Relaxed structures: Im-3m Fe(100) on Fm-3m NaI(100)

5 cells of Fe(100) on 2 of NaI(100), with [012] along [001]; the film is strained by −0.1% and −0.1% in the plane and +0.1% along its normal. The learned potential PET-MAD placed the film on the substrate, for up to three pairs of terminations. DFT then relaxed up to 6 Å on each side of the interface, with the rest of the substrate held and the rest of the film rigid, and the same atoms of each slab alone.

The strained slab of Im-3m Fe(100) alone (Fe45), relaxed in r2SCAN+rVV10:
45
Lattice="4.512 4.512 0 -4.512 4.512 0 0 0 25.6" pbc="T T F"
Fe 0.012 0.02 7.132
Fe 0.914 2.728 7.132
Fe -1.793 3.63 7.132
Fe 1.817 5.435 7.132
Fe -0.89 6.337 7.132
Fe -0.891 1.825 8.491
Fe 2.719 3.63 8.491
Fe 0.012 4.532 8.491
Fe -2.695 5.435 8.491
Fe 0.914 7.24 8.491
Fe 0.012 0.021 9.943
Fe 0.914 2.728 9.943
Fe -1.793 3.63 9.943
Fe 1.817 5.435 9.943
Fe -0.891 6.337 9.943
Fe -0.891 1.825 11.377
Fe 2.719 3.63 11.377
Fe 0.012 4.532 11.377
Fe -2.695 5.435 11.377
Fe 0.914 7.24 11.377
Fe 0.012 0.021 12.8
Fe 0.914 2.728 12.8
Fe -1.793 3.63 12.8
Fe 1.817 5.435 12.8
Fe -0.891 6.337 12.8
Fe -0.891 1.825 14.228
Fe 2.719 3.63 14.228
Fe 0.012 4.532 14.228
Fe -2.695 5.435 14.228
Fe 0.914 7.24 14.228
Fe 0.012 0.021 15.656
Fe 0.914 2.728 15.656
Fe -1.793 3.63 15.656
Fe 1.817 5.435 15.656
Fe -0.891 6.337 15.656
Fe -0.891 1.825 17.085
Fe 2.719 3.63 17.085
Fe 0.012 4.532 17.085
Fe -2.695 5.435 17.085
Fe 0.914 7.24 17.085
Fe 0.012 0.021 18.513
Fe 0.914 2.728 18.513
Fe -1.793 3.63 18.513
Fe 1.817 5.435 18.513
Fe -0.891 6.337 18.513
